Relaxed point defects in In3GaO6 (Ia-3)

Each is one defect in a periodic cell, named by the atoms that it adds and removes. Nearby atoms may have rearranged, and its site needn't be the most stable one. Unless it was free, the lattice is the bulk crystal's, which may come from another functional.

One interstitial P atom (Ga8In24O48P, charge +1), loosely relaxed in r2SCAN:
81
Lattice="0 0 -9.9351 0 9.9351 0 9.9351 0 0" pbc="T T T"
In 7.433 2.14 -9.893
Ga 0.002 4.981 -9.93
O 3.662 1.307 -9.112
O 6.286 3.714 -9.07
O 1.353 6.242 -9.111
O 8.618 8.65 -9.093
O 0.879 3.651 -8.682
O 5.845 6.326 -8.664
O 4.137 8.615 -8.679
O 6.24 0.879 -8.593
O 3.693 4.129 -8.629
O 8.648 5.828 -8.63
O 1.28 9.069 -8.627
O 9.05 1.306 -8.54
In 0.004 7.385 -7.893
In 4.969 2.521 -7.829
In 2.91 0.012 -7.535
In 2.146 4.99 -7.48
In 7.084 5.011 -7.466
In 7.787 9.875 -7.496
In 9.93 2.559 -7.131
In 4.995 7.48 -7.102
O 1.343 0.82 -6.359
O 4.118 1.344 -6.279
O 5.79 3.705 -6.268
O 8.646 4.14 -6.314
O 3.721 5.823 -6.327
O 0.908 6.318 -6.266
O 9.045 8.498 -6.322
O 6.311 9.082 -6.257
O 1.322 3.679 -5.877
O 3.643 8.669 -5.871
O 6.28 6.273 -5.821
O 8.632 1.502 -5.696
Ga 0.428 9.402 -5.367
Ga 4.938 0.032 -4.97
In 2.536 2.182 -5.047
Ga 4.952 5.003 -4.968
Ga 9.923 4.977 -4.983
In 2.577 7.021 -4.975
In 7.334 3.015 -4.943
In 7.382 7.772 -4.85
P 9.229 0.943 -4.22
O 6.2 1.348 -4.157
O 8.647 6.18 -4.174
O 3.635 3.722 -4.122
O 1.459 8.564 -4.063
O 3.573 0.923 -3.657
O 0.794 1.6 -3.712
O 9.046 3.675 -3.66
O 1.312 5.796 -3.666
O 4.139 6.3 -3.675
O 5.696 8.712 -3.694
O 6.194 4.183 -3.603
O 8.376 8.587 -3.211
In 4.932 2.506 -2.843
In 0.046 7.345 -2.797
In 7.082 0.064 -2.465
In 2.862 4.983 -2.474
In 7.805 5.01 -2.48
In 2.131 0.03 -2.448
In 4.973 7.501 -2.122
In 9.887 2.586 -1.995
O 5.829 1.366 -1.286
O 4.109 3.665 -1.285
O 1.287 4.147 -1.31
O 6.249 5.865 -1.333
O 0.892 8.623 -1.31
O 3.687 9.11 -1.32
O 8.668 0.879 -1.206
O 9.095 6.258 -1.248
O 1.324 1.305 -0.884
O 3.661 6.273 -0.871
O 8.565 3.724 -0.799
O 6.272 8.695 -0.84
Ga 4.981 0.019 -0.021
In 2.507 2.868 -0.019
Ga 4.979 5.004 -0.008
In 7.45 7.12 -0.042
In 2.505 7.824 -0.014
Ga 9.931 9.922 -0.001

One interstitial P atom (Ga8In24O48P, charge +3), loosely relaxed in r2SCAN:
81
Lattice="0 0 -9.9351 0 9.9351 0 9.9351 0 0" pbc="T T T"
In 2.506 2.897 -9.91
Ga 0.014 5.018 -9.908
Ga 4.974 4.974 -9.903
In 7.468 7.04 -9.915
In 2.479 7.806 -9.898
Ga 4.969 9.918 -9.885
O 3.631 1.284 -9.071
O 6.319 3.675 -9.07
O 8.679 8.629 -9.146
O 1.307 6.295 -9.033
O 6.22 0.866 -8.679
O 9.135 1.306 -8.738
O 0.867 3.683 -8.671
O 3.698 4.118 -8.578
O 8.665 5.841 -8.571
O 5.833 6.279 -8.64
O 4.112 8.587 -8.636
O 1.283 9.118 -8.568
In 4.997 2.494 -7.844
In 9.904 7.488 -7.746
In 7.714 9.829 -7.666
In 2.115 5.01 -7.469
In 7.083 4.952 -7.473
In 2.902 9.912 -7.482
In 9.839 2.588 -7.19
In 4.94 7.417 -7.098
O 4.157 1.287 -6.289
O 8.282 1.478 -6.259
O 8.676 4.196 -6.277
O 3.662 5.82 -6.286
O 6.203 9.039 -6.263
O 5.772 3.639 -6.224
O 0.86 6.34 -6.203
O 8.781 8.604 -6.223
O 1.349 0.799 -6.072
O 1.335 3.641 -5.882
O 6.225 6.162 -5.836
O 3.593 8.653 -5.819
In 2.792 2.339 -5.096
In 7.424 2.975 -4.999
Ga 0.01 4.994 -4.961
Ga 4.933 4.987 -4.961
In 2.52 7.083 -4.97
Ga 4.999 9.838 -4.962
Ga 8.456 0.176 -4.904
In 7.306 7.592 -4.881
P 0.74 0.327 -4.712
O 6.822 1.053 -4.158
O 8.628 6.163 -4.064
O 1.396 8.966 -4.147
O 3.698 3.787 -4.019
O 3.908 0.954 -3.665
O 1.23 1.447 -3.7
O 9.144 3.572 -3.707
O 4.112 6.314 -3.672
O 6.274 4.065 -3.597
O 1.306 5.981 -3.615
O 5.755 8.588 -3.642
O 8.448 8.799 -3.467
In 9.929 7.448 -2.769
In 5.038 2.564 -2.745
In 7.852 4.936 -2.442
In 2.842 5.04 -2.423
In 2.4 0.139 -2.312
In 7.042 9.843 -2.3
In 0.025 2.544 -2.072
In 4.994 7.4 -2.073
O 8.722 0.873 -1.39
O 0.982 8.676 -1.354
O 5.851 1.341 -1.279
O 1.288 4.156 -1.318
O 6.268 5.8 -1.315
O 3.781 9.055 -1.253
O 4.107 3.676 -1.241
O 9.095 6.294 -1.243
O 1.38 1.342 -0.898
O 8.632 3.711 -0.835
O 3.652 6.265 -0.815
O 6.286 8.617 -0.751
Ga 0.047 0.021 -0.035
In 7.491 2.14 -0.018

One interstitial P atom (Ga8In24O48P, charge -2, atomic moments summing to 0.8 μB), loosely relaxed in r2SCAN:
81
Lattice="0 0 -9.9351 0 9.9351 0 9.9351 0 0" pbc="T T T"
In 7.487 2.097 -9.928
In 2.454 2.775 -9.899
In 2.527 7.801 -9.911
Ga 5.016 9.889 -9.882
O 8.862 8.636 -9.433
O 3.672 1.231 -9.071
O 6.271 3.589 -9.09
O 1.306 6.253 -9.087
O 8.611 5.568 -8.841
O 9.103 1.318 -8.665
O 0.842 3.618 -8.689
O 5.484 6.044 -8.687
O 6.292 0.821 -8.585
O 3.61 3.974 -8.571
O 4.14 8.587 -8.615
O 1.377 9.102 -8.624
In 4.99 2.436 -7.804
In 0.018 7.523 -7.848
In 2.08 4.97 -7.487
In 7.008 4.974 -7.468
P 7.44 7.464 -7.457
In 7.894 0.002 -7.431
In 2.884 9.932 -7.417
In 9.912 2.532 -7.099
In 4.94 7.375 -7.055
O 1.355 0.992 -6.332
O 8.608 4.148 -6.318
O 3.587 5.798 -6.277
O 0.824 6.314 -6.289
O 4.123 1.349 -6.214
O 5.799 3.649 -6.238
O 9.415 8.854 -6.214
O 6.296 9.343 -6.056
O 8.633 1.38 -5.811
O 1.294 3.736 -5.831
O 3.66 8.648 -5.817
O 6.045 6.259 -5.476
Ga 0.084 0.101 -4.953
In 2.512 2.191 -5.004
In 7.414 2.87 -4.975
Ga 9.885 5.012 -5.02
In 2.438 7.101 -4.992
Ga 4.981 0.04 -4.889
Ga 4.876 4.969 -4.881
In 7.43 7.85 -4.929
O 3.622 3.699 -4.052
O 8.597 6.281 -4.139
O 1.389 8.688 -4.084
O 6.324 1.322 -4.005
O 0.923 1.354 -3.701
O 9.064 3.669 -3.737
O 1.225 5.826 -3.68
O 3.71 0.906 -3.632
O 6.215 4.076 -3.591
O 3.969 6.323 -3.626
O 5.81 8.626 -3.588
O 8.668 9.086 -3.621
In 0.015 7.482 -2.87
In 4.994 2.482 -2.778
In 2.762 4.99 -2.472
In 7.799 4.985 -2.532
In 2.205 9.912 -2.496
In 7.102 9.917 -2.437
In 9.908 2.484 -2.189
In 4.951 7.42 -2.099
O 8.686 0.891 -1.376
O 9.092 6.274 -1.381
O 4.044 3.612 -1.267
O 1.257 4.061 -1.336
O 6.234 5.816 -1.347
O 0.999 8.579 -1.344
O 3.741 9.076 -1.288
O 5.838 1.297 -1.23
O 8.579 3.646 -0.962
O 1.345 1.267 -0.916
O 3.578 6.214 -0.883
O 6.304 8.62 -0.83
Ga 9.92 4.927 -0.078
Ga 0.093 9.931 -0.087
Ga 4.883 4.865 -0.015
In 7.473 7.052 -0.044

One interstitial N atom (Ga8In24NO48, charge -3), loosely relaxed in r2SCAN:
81
Lattice="0 0 -9.9351 0 9.9351 0 9.9351 0 0" pbc="T T T"
In 7.483 2.105 -9.915
In 2.469 2.79 -9.909
Ga 4.924 4.889 -9.925
In 2.505 7.793 -9.884
Ga 4.996 9.906 -9.907
In 7.369 7.063 -9.728
O 8.783 8.671 -9.361
O 3.666 1.253 -9.066
O 6.292 3.629 -9.068
O 1.286 6.238 -9.092
O 8.665 5.535 -8.787
O 9.091 1.289 -8.665
O 0.873 3.595 -8.677
O 5.541 6.121 -8.67
O 6.281 0.818 -8.612
O 3.638 4.008 -8.588
O 4.148 8.612 -8.621
O 1.338 9.068 -8.608
In 5.019 2.461 -7.793
In 9.724 7.365 -7.839
In 2.103 4.987 -7.484
N 7.452 7.45 -7.451
In 7.837 9.726 -7.536
In 7.065 5.176 -7.366
In 2.863 9.916 -7.419
In 9.882 2.507 -7.11
In 5.178 7.536 -7.064
O 1.328 0.96 -6.315
O 8.62 4.149 -6.291
O 3.628 5.835 -6.296
O 0.817 6.29 -6.281
O 4.093 1.373 -6.226
O 5.811 3.679 -6.238
O 9.362 8.783 -6.234
O 6.236 9.366 -6.117
O 8.609 1.338 -5.835
O 1.3 3.715 -5.837
O 3.679 8.665 -5.811
O 6.117 6.232 -5.54
In 7.533 7.838 -5.176
Ga 0.043 0.078 -4.978
In 2.497 2.177 -4.994
In 7.419 2.862 -4.988
Ga 9.905 4.995 -4.996
In 2.461 7.109 -5.019
Ga 4.978 0.043 -4.889
Ga 4.888 4.978 -4.925
O 3.621 3.699 -4.061
O 8.61 6.282 -4.15
O 1.371 8.676 -4.096
O 6.314 1.329 -4.006
O 0.908 1.346 -3.698
O 9.064 3.667 -3.716
O 1.251 5.836 -3.668
O 8.664 9.092 -3.679
O 3.698 0.908 -3.622
O 6.226 4.094 -3.596
O 4.005 6.314 -3.638
O 5.835 8.607 -3.629
In 9.915 7.483 -2.863
In 4.994 2.498 -2.79
In 2.79 4.995 -2.469
In 7.792 5.019 -2.507
In 2.176 9.908 -2.499
In 7.109 9.883 -2.461
In 9.907 2.469 -2.178
In 4.986 7.419 -2.104
O 8.676 0.873 -1.372
O 5.837 1.3 -1.252
O 4.058 3.621 -1.27
O 1.268 4.059 -1.346
O 6.236 5.81 -1.29
O 9.065 6.296 -1.339
O 0.96 8.588 -1.33
O 3.715 9.066 -1.3
O 8.588 3.638 -0.962
O 1.345 1.268 -0.907
O 3.595 6.226 -0.872
O 6.291 8.62 -0.818
Ga 9.924 4.924 -0.079
Ga 0.078 9.924 -0.042

One interstitial N atom (Ga8In24NO48, charge -1), loosely relaxed in r2SCAN:
81
Lattice="0 0 -9.9351 0 9.9351 0 9.9351 0 0" pbc="T T T"
In 7.419 2.104 -9.924
Ga 9.922 4.992 -9.919
Ga 9.919 9.921 -9.911
O 3.637 1.281 -9.085
O 6.271 3.684 -9.096
O 1.308 6.268 -9.062
O 8.59 8.638 -9.045
O 0.833 3.656 -8.652
O 5.82 6.273 -8.665
O 4.095 8.594 -8.685
O 6.228 0.837 -8.625
O 9.056 1.327 -8.631
O 3.675 4.105 -8.635
O 8.641 5.838 -8.606
O 1.27 9.056 -8.586
In 4.974 2.487 -7.851
In 9.925 7.452 -7.789
In 7.098 4.948 -7.461
In 2.115 4.987 -7.48
In 2.848 9.913 -7.471
In 7.799 0.003 -7.447
In 0.008 2.482 -7.089
In 4.968 7.438 -7.114
O 1.331 0.888 -6.282
O 4.194 1.271 -6.313
O 5.852 3.624 -6.271
O 8.664 4.104 -6.289
O 3.699 5.823 -6.32
O 0.856 6.287 -6.251
O 6.26 9.033 -6.302
O 9.083 8.63 -6.238
O 8.59 1.284 -5.876
O 1.359 3.709 -5.911
O 3.652 8.63 -5.86
O 6.302 6.235 -5.843
In 2.656 2.186 -5.134
Ga 0.003 0.005 -4.964
Ga 0.02 4.927 -4.952
Ga 5.004 4.975 -4.976
In 2.491 7.062 -4.981
In 7.469 7.792 -4.969
Ga 4.989 9.886 -4.971
In 7.48 2.83 -4.949
O 3.748 3.716 -4.181
O 6.317 1.254 -4.11
O 8.621 6.241 -4.117
O 1.334 8.574 -4.131
O 3.725 0.791 -3.717
O 9.041 3.667 -3.668
O 1.28 5.786 -3.657
O 4.097 6.275 -3.693
O 5.837 8.576 -3.692
O 6.262 4.091 -3.644
O 8.632 9.015 -3.625
N 0.548 1.122 -3.471
O 1.525 2.321 -3.463
In 4.949 2.445 -2.879
In 0.015 7.438 -2.848
In 2.086 0.034 -2.495
In 2.804 4.879 -2.533
In 7.801 4.978 -2.494
In 7.1 9.916 -2.482
In 4.931 7.443 -2.138
In 9.861 2.506 -2.012
O 5.8 1.31 -1.298
O 4.079 3.616 -1.312
O 1.246 4.167 -1.255
O 6.227 5.827 -1.334
O 9.047 6.3 -1.281
O 0.841 8.585 -1.254
O 3.653 9.082 -1.346
O 8.579 0.805 -1.222
O 3.613 6.228 -0.887
O 6.256 8.637 -0.866
O 8.558 3.709 -0.82
O 1.276 1.272 -0.744
In 2.449 2.844 -0.006
Ga 4.942 4.964 -0.033
In 7.433 7.092 -0.005
In 2.458 7.805 -0.024
Ga 4.942 9.93 -0.025

One interstitial N atom (Ga8In24NO48, charge +1, atomic moments summing to 1.6 μB), loosely relaxed in r2SCAN:
81
Lattice="0 0 -9.9351 0 9.9351 0 9.9351 0 0" pbc="T T T"
In 7.415 2.112 -9.924
In 2.496 2.85 -9.923
Ga 4.963 4.97 -9.93
Ga 9.931 5.017 -9.886
In 7.441 7.081 -9.923
In 2.496 7.8 -9.93
O 3.631 1.27 -9.081
O 6.28 3.682 -9.074
O 1.335 6.254 -9.058
O 8.625 8.645 -9.101
O 9.078 1.314 -8.684
O 4.108 8.594 -8.659
O 6.231 0.841 -8.635
O 0.86 3.636 -8.642
O 3.687 4.105 -8.604
O 8.653 5.835 -8.582
O 5.835 6.274 -8.646
O 1.277 9.076 -8.61
In 4.986 2.485 -7.847
In 0.008 7.43 -7.832
In 2.85 9.904 -7.464
In 7.767 9.894 -7.512
In 7.101 4.941 -7.44
In 2.126 4.974 -7.444
In 9.931 2.464 -7.099
In 4.953 7.42 -7.098
O 4.196 1.259 -6.316
O 8.673 4.085 -6.255
O 3.685 5.817 -6.278
O 9.011 8.524 -6.307
O 6.245 9.024 -6.304
O 1.308 0.857 -6.225
O 5.834 3.613 -6.248
O 0.871 6.3 -6.231
O 8.561 1.228 -5.937
O 1.346 3.671 -5.842
O 6.285 6.211 -5.831
O 3.634 8.64 -5.832
In 2.717 2.209 -5.168
Ga 9.849 9.762 -5.14
In 7.472 2.814 -4.961
Ga 4.993 4.97 -4.961
In 2.49 7.101 -4.953
In 7.408 7.753 -4.962
Ga 4.999 9.893 -4.977
Ga 0.014 4.965 -4.95
O 6.304 1.263 -4.109
O 3.696 3.712 -4.113
O 8.624 6.229 -4.106
O 1.307 8.751 -4.101
N 0.139 1.356 -3.831
O 3.691 0.861 -3.704
O 4.108 6.298 -3.678
O 5.818 8.599 -3.686
O 8.619 9.004 -3.681
O 9.092 3.643 -3.611
O 6.276 4.093 -3.644
O 1.291 5.857 -3.63
O 1.295 1.858 -3.525
In 4.99 2.483 -2.842
In 9.93 7.46 -2.833
In 2.848 4.97 -2.481
In 7.797 4.997 -2.481
In 2.223 9.916 -2.453
In 7.101 9.922 -2.494
In 4.983 7.433 -2.116
In 9.865 2.63 -1.87
O 8.652 0.887 -1.328
O 5.826 1.31 -1.291
O 4.096 3.637 -1.288
O 1.28 4.173 -1.256
O 6.242 5.824 -1.317
O 9.071 6.314 -1.268
O 0.895 8.629 -1.297
O 3.723 9.058 -1.31
O 1.323 1.287 -0.9
O 3.646 6.244 -0.857
O 6.31 8.648 -0.867
O 8.535 3.771 -0.754
Ga 0 9.926 -0.008
Ga 4.978 9.917 -0.001

One interstitial N atom (Ga8In24NO48, charge +3), loosely relaxed in r2SCAN:
81
Lattice="0 0 -9.9351 0 9.9351 0 9.9351 0 0" pbc="T T T"
In 2.585 2.878 -9.904
Ga 4.974 4.997 -9.917
Ga 0.022 5.091 -9.89
In 7.427 7.095 -9.908
In 2.525 7.816 -9.914
Ga 0.013 9.872 -9.918
Ga 4.982 9.912 -9.927
O 3.653 1.278 -9.067
O 6.312 3.694 -9.064
O 1.348 6.275 -9.063
O 8.628 8.64 -9.103
O 9.094 1.342 -8.736
O 0.867 3.649 -8.663
O 6.231 0.845 -8.634
O 3.721 4.132 -8.6
O 8.672 5.829 -8.572
O 5.847 6.29 -8.637
O 4.111 8.613 -8.644
O 1.287 9.091 -8.59
In 4.985 2.484 -7.863
In 0.021 7.465 -7.856
In 2.852 0 -7.451
In 2.173 5.003 -7.473
In 7.752 9.866 -7.544
In 7.107 4.971 -7.436
In 9.925 2.476 -7.127
In 4.965 7.443 -7.096
O 4.186 1.299 -6.299
O 5.771 3.671 -6.289
O 3.693 5.85 -6.273
O 0.934 6.383 -6.287
O 9 8.501 -6.305
O 6.244 9.029 -6.3
O 1.287 0.895 -6.183
O 8.66 4.077 -6.125
O 8.521 1.221 -6.02
O 1.321 3.712 -5.826
O 6.305 6.217 -5.814
O 3.638 8.676 -5.823
In 7.25 2.695 -5.158
Ga 9.84 9.773 -5.177
In 2.705 2.228 -5.136
Ga 0.082 5.148 -5.138
Ga 4.983 5.003 -4.974
In 7.411 7.76 -4.959
Ga 4.977 9.885 -4.978
In 2.53 7.146 -4.944
O 6.237 1.216 -4.116
O 3.728 3.725 -4.104
O 8.655 6.116 -4.088
O 1.287 8.79 -4.107
N 9.92 1.711 -4
O 3.624 0.899 -3.687
O 6.394 4.019 -3.666
O 1.291 5.854 -3.673
O 4.126 6.301 -3.677
O 5.834 8.583 -3.68
O 8.646 9.04 -3.695
O 9.016 2.518 -3.628
O 1.1 1.94 -3.406
In 4.986 2.475 -2.826
In 0.011 7.464 -2.831
In 2.864 4.988 -2.482
In 2.229 9.888 -2.452
In 7.099 9.916 -2.486
In 7.727 5.04 -2.444
In 4.977 7.455 -2.104
In 0.031 2.549 -1.485
O 8.697 0.842 -1.322
O 5.836 1.306 -1.296
O 4.124 3.659 -1.288
O 6.219 5.848 -1.304
O 9.056 6.326 -1.277
O 0.905 8.612 -1.288
O 3.736 9.064 -1.307
O 1.29 4.202 -1.245
O 8.498 3.791 -0.858
O 3.643 6.251 -0.855
O 6.319 8.66 -0.858
O 1.451 1.223 -0.832
In 7.383 2.104 -0.003

One interstitial N atom (Ga8In24NO48, charge -2, atomic moments summing to 0.8 μB), relaxed in r2SCAN:
81
Lattice="0 0 -9.9351 0 9.9351 0 9.9351 0 0" pbc="T T T"
In 7.479 2.11 -9.917
In 2.463 2.807 -9.91
In 2.502 7.797 -9.897
Ga 4.989 9.914 -9.913
In 7.375 7.078 -9.817
O 8.762 8.671 -9.323
O 3.661 1.259 -9.067
O 6.294 3.638 -9.064
O 1.284 6.246 -9.087
O 9.098 1.298 -8.666
O 0.849 3.624 -8.671
O 8.638 5.657 -8.738
O 5.598 6.14 -8.696
O 6.279 0.82 -8.609
O 3.641 4.027 -8.594
O 4.142 8.608 -8.629
O 1.328 9.067 -8.601
In 5.007 2.463 -7.8
In 9.796 7.417 -7.824
In 2.101 4.984 -7.477
N 7.451 7.451 -7.451
In 7.855 9.776 -7.532
In 7.046 5.126 -7.371
In 2.865 9.918 -7.426
In 9.894 2.504 -7.103
In 5.105 7.484 -7.079
O 1.325 0.94 -6.309
O 8.622 4.148 -6.294
O 3.638 5.835 -6.302
O 0.824 6.295 -6.274
O 4.117 1.343 -6.232
O 5.803 3.67 -6.237
O 9.303 8.763 -6.207
O 6.263 9.245 -6.165
O 8.607 1.329 -5.839
O 1.305 3.708 -5.836
O 3.682 8.656 -5.816
O 6.139 6.232 -5.58
In 7.526 7.824 -5.087
Ga 0.038 0.072 -4.964
In 2.503 2.161 -4.993
In 7.422 2.857 -4.986
Ga 9.912 4.988 -4.99
In 2.464 7.105 -5.006
Ga 4.988 0.016 -4.915
Ga 4.897 4.972 -4.925
O 3.624 3.691 -4.07
O 8.615 6.27 -4.133
O 1.366 8.672 -4.095
O 6.307 1.303 -4.046
O 0.901 1.348 -3.693
O 9.063 3.659 -3.709
O 1.256 5.832 -3.663
O 8.669 9.088 -3.651
O 3.7 0.887 -3.635
O 6.228 4.084 -3.605
O 4.02 6.305 -3.649
O 5.843 8.604 -3.645
In 9.93 7.474 -2.852
In 4.985 2.484 -2.808
In 2.797 4.984 -2.471
In 7.794 5.001 -2.503
In 2.169 9.918 -2.496
In 7.107 9.902 -2.464
In 9.916 2.484 -2.16
In 4.971 7.428 -2.115
O 8.674 0.883 -1.363
O 5.839 1.308 -1.259
O 4.065 3.619 -1.275
O 1.266 4.081 -1.332
O 6.232 5.814 -1.317
O 9.058 6.299 -1.323
O 0.946 8.597 -1.318
O 3.71 9.07 -1.305
O 1.342 1.276 -0.898
O 8.594 3.663 -0.922
O 3.6 6.23 -0.873
O 6.286 8.632 -0.835
Ga 9.913 4.951 -0.053
Ga 4.928 4.894 -0.004
Ga 0.069 9.93 -0.043

One interstitial N atom (Ga8In24NO48, atomic moments summing to 0.8 μB), loosely relaxed in r2SCAN:
81
Lattice="0 0 -9.9351 0 9.9351 0 9.9351 0 0" pbc="T T T"
In 7.415 2.106 -9.914
Ga 9.924 4.997 -9.912
In 7.437 7.086 -9.929
Ga 9.92 9.919 -9.925
O 3.63 1.277 -9.085
O 6.273 3.685 -9.083
O 1.315 6.262 -9.067
O 8.602 8.639 -9.062
O 0.848 3.646 -8.657
O 5.824 6.273 -8.656
O 4.1 8.592 -8.673
O 6.231 0.837 -8.622
O 9.074 1.321 -8.645
O 3.678 4.102 -8.623
O 8.647 5.834 -8.595
O 1.272 9.067 -8.609
In 4.979 2.485 -7.852
In 9.929 7.444 -7.807
In 2.121 4.99 -7.472
In 2.85 9.905 -7.472
In 7.792 9.925 -7.464
In 7.097 4.95 -7.448
In 0.007 2.482 -7.09
In 4.966 7.431 -7.104
O 1.332 0.881 -6.276
O 4.212 1.254 -6.316
O 5.837 3.621 -6.258
O 8.665 4.1 -6.274
O 3.693 5.823 -6.3
O 9.07 8.599 -6.258
O 6.26 9.028 -6.299
O 0.866 6.304 -6.242
O 8.588 1.272 -5.884
O 1.359 3.707 -5.891
O 6.296 6.227 -5.831
O 3.647 8.635 -5.846
In 2.708 2.209 -5.187
In 7.47 2.826 -4.953
Ga 0.014 4.946 -4.955
Ga 4.996 4.975 -4.964
In 2.494 7.082 -4.964
In 7.449 7.78 -4.964
Ga 4.995 9.885 -4.966
Ga 9.914 9.878 -5.041
O 6.305 1.257 -4.103
O 3.716 3.713 -4.145
O 8.625 6.233 -4.115
O 1.346 8.66 -4.095
O 3.695 0.826 -3.705
O 4.1 6.285 -3.683
O 5.826 8.586 -3.686
N 0.387 1.183 -3.571
O 1.389 2.13 -3.589
O 9.056 3.648 -3.646
O 6.262 4.092 -3.641
O 1.283 5.819 -3.647
O 8.624 9.007 -3.64
In 4.964 2.461 -2.858
In 0.004 7.447 -2.844
In 2.148 0.008 -2.477
In 2.821 4.928 -2.504
In 7.8 4.983 -2.489
In 7.099 9.915 -2.48
In 4.956 7.435 -2.126
In 9.84 2.539 -1.953
O 5.807 1.309 -1.29
O 4.083 3.625 -1.302
O 1.251 4.149 -1.275
O 6.234 5.823 -1.324
O 9.058 6.305 -1.276
O 0.865 8.615 -1.284
O 3.684 9.068 -1.331
O 8.594 0.829 -1.237
O 1.307 1.27 -0.853
O 3.625 6.234 -0.872
O 6.276 8.638 -0.863
O 8.544 3.731 -0.791
In 2.467 2.844 -0.005
Ga 4.952 4.966 -0.015
In 2.473 7.803 -0.015
Ga 4.959 9.923 -0.013

One interstitial N atom (Ga8In24NO48, charge +2, atomic moments summing to 0.8 μB), loosely relaxed in r2SCAN:
81
Lattice="0 0 -9.9351 0 9.9351 0 9.9351 0 0" pbc="T T T"
In 7.409 2.101 -9.932
In 2.55 2.87 -9.897
Ga 4.968 4.988 -9.921
Ga 0.018 5.057 -9.89
In 7.427 7.094 -9.912
In 2.51 7.821 -9.924
Ga 0.013 9.891 -9.91
O 3.655 1.284 -9.065
O 6.312 3.688 -9.069
O 1.34 6.273 -9.065
O 8.622 8.637 -9.094
O 9.087 1.334 -8.714
O 6.227 0.842 -8.638
O 0.863 3.658 -8.647
O 3.717 4.125 -8.6
O 8.668 5.831 -8.578
O 5.844 6.284 -8.635
O 4.106 8.611 -8.649
O 1.284 9.08 -8.592
In 4.991 2.48 -7.848
In 0.017 7.469 -7.845
In 2.85 0.003 -7.453
In 2.169 5.004 -7.473
In 7.747 9.87 -7.538
In 7.11 4.961 -7.437
In 9.926 2.47 -7.112
In 4.96 7.443 -7.096
O 4.171 1.305 -6.287
O 5.797 3.66 -6.274
O 3.692 5.85 -6.272
O 0.932 6.386 -6.282
O 9.011 8.526 -6.286
O 6.24 9.021 -6.298
O 1.294 0.891 -6.225
O 8.67 4.092 -6.157
O 8.486 1.226 -6.037
O 1.335 3.724 -5.84
O 6.305 6.216 -5.814
O 3.639 8.675 -5.825
In 2.666 2.213 -5.095
In 7.311 2.72 -5.103
Ga 0.086 5.126 -5.137
Ga 9.821 9.833 -5.133
Ga 4.984 4.996 -4.971
In 7.416 7.754 -4.955
Ga 4.978 9.895 -4.968
In 2.523 7.156 -4.942
O 6.255 1.221 -4.112
N 0.023 1.719 -4.099
O 3.736 3.723 -4.108
O 8.658 6.096 -4.088
O 1.281 8.791 -4.106
O 3.664 0.875 -3.678
O 9.05 2.609 -3.65
O 1.293 5.852 -3.673
O 4.118 6.302 -3.675
O 5.83 8.583 -3.68
O 8.63 9.004 -3.679
O 6.381 4.036 -3.65
O 1.186 1.915 -3.414
In 4.988 2.468 -2.829
In 0.01 7.462 -2.832
In 2.189 0.005 -2.455
In 2.858 4.973 -2.485
In 7.107 9.919 -2.487
In 7.744 5.02 -2.432
In 4.966 7.462 -2.105
In 0.031 2.525 -1.638
O 8.686 0.826 -1.301
O 5.843 1.311 -1.293
O 4.115 3.65 -1.286
O 6.219 5.844 -1.305
O 9.057 6.319 -1.276
O 0.898 8.615 -1.292
O 3.714 9.079 -1.314
O 1.289 4.187 -1.248
O 8.534 3.772 -0.853
O 3.639 6.25 -0.857
O 6.305 8.657 -0.856
O 1.409 1.229 -0.781
Ga 4.971 9.922 0.001
